Relaxed point defects in Ge4Se9 (Pca21)

Each is one defect in a periodic cell, named by the atoms that it adds and removes. Nearby atoms may have rearranged, and its site needn't be the most stable one. Unless it was free, the lattice is the bulk crystal's, which may come from another functional.

Ta in place of one Se atom (Ge32Se71Ta, atomic moments summing to 0.7 μB), loosely relaxed in r2SCAN+rVV10:
104
Lattice="0 7.0297 -12.094 0 -7.0297 -12.094 -17.8417 0 0" pbc="T T T"
Se -12.908 0.303 -20.564
Se -3.728 -0.549 -20.505
Se -15.885 -1.222 -20.266
Se -6.953 1.271 -20.311
Ge -11.956 -1.461 -19.276
Ge -3.037 1.208 -19.085
Ge -3.966 -2.281 -18.892
Ge -13.008 2.005 -18.907
Se -9.654 -1.284 -18.741
Se -0.793 1.102 -18.375
Se -6.249 -2.484 -18.343
Ge -9.622 1.058 -18.32
Ge -15.22 -2.297 -18.244
Ge -0.709 -1.27 -18.154
Ge -6.354 2.191 -18.193
Se -15.243 2.514 -18.013
Se -13.18 -1.586 -17.275
Se -4.421 1.262 -17.192
Se -11.513 1.768 -17.092
Se -2.578 -2.162 -16.984
Se -16.826 -1.682 -16.596
Se -8.019 1.545 -16.637
Se -12.993 4.192 -15.686
Ta -15.107 3.402 -15.271
Se -14.079 0.768 -14.713
Se -14.66 -3.083 -14.564
Se -5.67 -3.73 -14.352
Se -5.008 -0.35 -14.404
Se -5.648 3.277 -14.397
Se -10.761 -1.154 -14.293
Se -8.673 -2.258 -14.202
Se -1.76 1.62 -14.23
Se -8.77 4.999 -14.16
Se -1.978 -5.645 -14.127
Se -17.727 -4.545 -14.121
Se -17.548 2.82 -13.828
Ge -15.096 5.563 -13.522
Ge -14.848 -1.09 -13.287
Ge -13.849 -4.794 -13.066
Ge -5.904 -5.633 -12.959
Ge -5.858 1.369 -13.02
Ge -13.961 2.598 -13.022
Ge -4.868 -2.107 -12.81
Ge -4.977 4.912 -12.801
Se -17.103 -0.921 -12.602
Se -11.622 2.635 -12.587
Se -11.571 -4.574 -12.472
Se -17.165 6.037 -12.376
Ge -11.521 -2.197 -12.296
Se -8.112 1.186 -12.336
Ge -11.6 5.002 -12.265
Se -8.117 -5.752 -12.162
Ge -17.079 -5.682 -12.115
Se -2.633 -2.31 -12.101
Ge -8.187 -1.192 -12.114
Ge -2.536 2.413 -12.091
Se -2.703 4.79 -12.141
Ge -2.564 -4.697 -12.032
Ge -17.005 1.353 -11.955
Ge -8.248 5.93 -12.028
Se -13.724 5.643 -11.505
Se -13.434 -1.134 -11.401
Se -4.529 -5.573 -11.056
Se -15.149 -4.769 -11.101
Se -4.475 1.471 -11.113
Se -6.299 -2.022 -10.935
Se -15.025 2.051 -10.941
Se -6.403 4.928 -10.916
Se -9.931 -1.701 -10.595
Se -0.871 -5.203 -10.452
Se -10.032 5.497 -10.536
Se -0.914 1.797 -10.446
Se -12.163 3.645 -8.552
Se -3.302 -3.891 -8.317
Se -16.074 -1.339 -8.305
Se -3.707 -0.518 -8.269
Se -12.802 0.161 -8.296
Se -9.078 -4.711 -8.171
Se -12.292 -3.29 -8.243
Se -3.091 3.076 -8.244
Se -6.938 1.065 -8.077
Se -9.065 2.102 -8.11
Se -0.125 4.67 -8.096
Se -0.224 -2.52 -7.913
Ge -12.98 2.081 -6.95
Ge -2.947 1.183 -6.828
Ge -3.978 -2.289 -6.703
Ge -12.198 -1.48 -6.599
Se -15.264 2.36 -6.4
Ge -14.863 -2.038 -6.329
Se -9.756 -1.301 -6.167
Se -6.259 -2.447 -6.098
Se -0.73 0.939 -6.009
Ge -9.685 1.055 -6.041
Ge -6.339 2.162 -6.05
Ge -0.677 -1.451 -5.84
Se -4.378 1.355 -4.98
Se -11.609 2.023 -5.021
Se -2.599 -2.309 -4.752
Se -16.472 -1.556 -4.427
Se -8.026 1.704 -4.448
Se -14.175 0.502 -2.558
Se -5.212 -0.362 -2.281
Se -10.785 -0.812 -2.074

Ta in place of one Se atom (Ge32Se71Ta, charge +2, atomic moments summing to 0.7 μB), relaxed in r2SCAN+rVV10:
104
Lattice="0 7.0297 -12.094 0 -7.0297 -12.094 -17.8417 0 0" pbc="T T T"
Se -3.733 -0.535 -20.556
Se -12.842 0.292 -20.463
Se -6.953 1.123 -20.297
Se -15.841 -1.32 -20.231
Se -9.054 2.207 -20.205
Ge -11.927 -1.512 -19.192
Ge -2.957 1.187 -19.13
Ge -3.965 -2.268 -18.943
Ge -12.897 1.952 -18.765
Se -9.647 -1.338 -18.606
Se -6.26 -2.501 -18.462
Se -0.72 1.028 -18.428
Ge -15.207 -2.351 -18.183
Ge -0.684 -1.338 -18.164
Ge -9.582 1.008 -18.213
Ge -6.299 2.098 -18.225
Se -15.172 2.346 -17.818
Se -13.177 -1.607 -17.211
Se -4.337 1.262 -17.231
Se -2.596 -2.169 -17.019
Se -11.423 1.827 -16.952
Se -16.842 -1.769 -16.562
Se -7.906 1.454 -16.602
Ta -15.298 3.155 -15.043
Se -14.149 0.858 -14.776
Se -5.569 -3.558 -14.353
Se -14.563 -2.969 -14.43
Se -5.879 3.362 -14.406
Se -1.974 -5.595 -14.171
Se -8.607 -2.288 -14.165
Se -10.717 -1.227 -14.243
Se -4.796 -0.129 -14.161
Se -8.817 4.981 -14.233
Se -17.725 -4.497 -14.076
Se -2.676 0.898 -14.032
Se -17.41 2.658 -14.016
Ge -15.025 5.684 -13.719
Ge -14.784 -0.924 -13.227
Ge -5.909 -5.53 -13.025
Ge -13.87 -4.701 -12.922
Ge -6.061 1.612 -12.851
Ge -4.994 5.004 -12.908
Ge -4.742 -2.12 -12.654
Se -11.694 2.624 -12.674
Ge -14.07 3.013 -12.684
Se -17.052 -0.922 -12.566
Se -17.119 5.994 -12.584
Se -8.306 1.153 -12.468
Se -2.694 4.624 -12.455
Se -8.175 -5.64 -12.404
Ge -11.525 4.963 -12.352
Se -11.641 -4.52 -12.167
Ge -11.493 -2.15 -12.189
Ge -8.268 6.045 -12.161
Ge -17.104 -5.744 -12.134
Ge -8.156 -1.219 -12.077
Ge -2.574 -4.754 -12.031
Se -2.509 -2.341 -12.02
Ge -17.065 1.367 -11.988
Ge -2.808 2.285 -12.025
Se -13.758 5.401 -11.586
Se -13.325 -0.913 -11.362
Se -4.612 -5.48 -11.071
Se -15.213 -4.882 -11.002
Se -6.404 5.12 -11.011
Se -6.243 -1.921 -10.855
Se -4.806 1.767 -10.877
Se -15.159 2.015 -10.774
Se -10.037 5.643 -10.63
Se -0.933 -5.437 -10.471
Se -9.851 -1.724 -10.516
Se -1.052 1.738 -10.527
Se -12.128 3.595 -8.481
Se -3.122 -3.878 -8.348
Se -3.735 -0.499 -8.312
Se -3.014 3.106 -8.281
Se -12.234 -3.362 -8.172
Se -15.855 -1.387 -8.061
Se -12.771 0.094 -8.132
Se -9.042 2.064 -8.086
Se -0.084 4.579 -8.096
Se -6.939 0.976 -8.039
Se -0.073 -2.574 -7.934
Ge -2.918 1.197 -6.885
Ge -3.997 -2.317 -6.794
Ge -12.923 2.074 -6.82
Ge -11.84 -1.542 -6.694
Se -15.2 2.295 -6.273
Se -6.274 -2.539 -6.24
Se -9.606 -1.279 -6.059
Se -0.686 0.903 -6.125
Ge -6.284 2.159 -6.073
Ge -15.133 -2.271 -6
Ge -9.619 1.128 -5.971
Ge -0.753 -1.473 -5.926
Se -4.306 1.409 -5.011
Se -11.521 2.058 -4.919
Se -2.657 -2.304 -4.826
Se -13.231 -1.671 -4.734
Se -7.925 1.697 -4.414
Se -16.732 -1.746 -4.305
Se -14.065 0.673 -2.532
Se -5.135 -0.238 -2.354
Se -10.885 -0.878 -2.215

Ta in place of one Se atom (Ge32Se71Ta, charge -2, atomic moments summing to 0.7 μB), loosely relaxed in r2SCAN+rVV10:
104
Lattice="0 7.0297 -12.094 0 -7.0297 -12.094 -17.8417 0 0" pbc="T T T"
Se -3.635 -0.587 -20.568
Se -12.877 0.343 -20.475
Se -15.797 -1.248 -20.273
Se -7.03 1.355 -20.335
Ge -11.934 -1.476 -19.266
Ge -3.029 1.18 -19.12
Ge -3.889 -2.284 -18.928
Se -9.619 -1.295 -18.765
Ge -13.006 2.008 -18.748
Se -0.77 1.115 -18.45
Se -6.158 -2.426 -18.319
Ge -9.65 1.033 -18.267
Ge -15.162 -2.319 -18.234
Ge -0.64 -1.251 -18.187
Ge -6.352 2.185 -18.21
Se -15.256 2.455 -17.935
Se -13.116 -1.655 -17.245
Se -4.434 1.188 -17.237
Se -2.512 -2.132 -17.015
Se -11.495 1.654 -16.951
Se -16.768 -1.634 -16.61
Se -7.99 1.511 -16.636
Se -12.971 4.154 -15.655
Ta -15.138 3.409 -15.273
Se -14.023 0.78 -14.69
Se -14.643 -3.056 -14.554
Se -5.697 -3.762 -14.367
Se -5.273 -0.393 -14.398
Se -5.805 3.249 -14.371
Se -1.972 -5.597 -14.169
Se -17.718 -4.502 -14.155
Se -10.843 -1.125 -14.208
Se -2.162 1.338 -14.246
Se -8.772 5.011 -14.154
Se -8.766 -2.242 -14.143
Se -17.409 2.832 -14.024
Ge -15.084 5.581 -13.565
Ge -14.86 -1.041 -13.293
Ge -13.866 -4.793 -13.082
Ge -5.914 -5.662 -12.975
Ge -5.946 1.356 -12.958
Ge -13.993 2.655 -13.011
Ge -4.963 -2.122 -12.812
Ge -5 4.875 -12.83
Se -17.12 -0.872 -12.669
Se -11.64 2.672 -12.559
Se -11.607 -4.554 -12.425
Se -17.175 6.059 -12.421
Ge -11.617 5.034 -12.284
Se -8.12 -5.752 -12.157
Ge -17.088 -5.67 -12.153
Se -2.707 -2.263 -12.151
Ge -11.596 -2.182 -12.209
Se -8.183 1.17 -12.214
Ge -2.601 2.292 -12.197
Se -2.739 4.695 -12.219
Ge -2.575 -4.65 -12.078
Ge -17.038 1.442 -12.115
Ge -8.261 -1.209 -12.041
Ge -8.256 5.927 -12.017
Se -13.73 5.692 -11.515
Se -13.513 -1.126 -11.34
Se -4.508 -5.599 -11.094
Se -15.172 -4.748 -11.121
Se -4.547 1.475 -11.078
Se -15.074 2.011 -10.965
Se -6.367 -2.091 -10.912
Se -6.395 4.956 -10.913
Se -0.915 1.857 -10.559
Se -0.88 -5.135 -10.498
Se -9.993 -1.707 -10.51
Se -10.049 5.519 -10.539
Se -12.159 3.634 -8.55
Se -16.116 -1.456 -8.357
Se -3.398 -3.93 -8.337
Se -3.723 -0.532 -8.258
Se -3.035 3.048 -8.266
Se -12.793 0.043 -8.172
Se -9.176 -4.651 -8.084
Se -6.868 1.2 -8.122
Se -8.983 2.264 -8.144
Se -0.044 4.652 -8.11
Se -12.21 -3.235 -7.952
Se -0.282 -2.582 -7.898
Ge -12.945 2.021 -6.969
Ge -2.903 1.159 -6.838
Ge -3.965 -2.311 -6.693
Se -9.446 -1.201 -6.473
Ge -14.77 -2.036 -6.396
Se -15.221 2.345 -6.372
Ge -11.975 -1.377 -6.199
Se -6.24 -2.45 -6.061
Ge -9.572 1.09 -6.126
Ge -6.276 2.221 -6.055
Se -0.702 0.88 -6.022
Ge -0.639 -1.525 -5.811
Se -11.524 1.975 -5.06
Se -4.332 1.375 -4.988
Se -2.597 -2.358 -4.75
Se -7.992 1.839 -4.48
Se -16.456 -1.549 -4.448
Se -14.157 0.533 -2.602
Se -5.248 -0.389 -2.306
Se -10.762 -0.758 -2.063
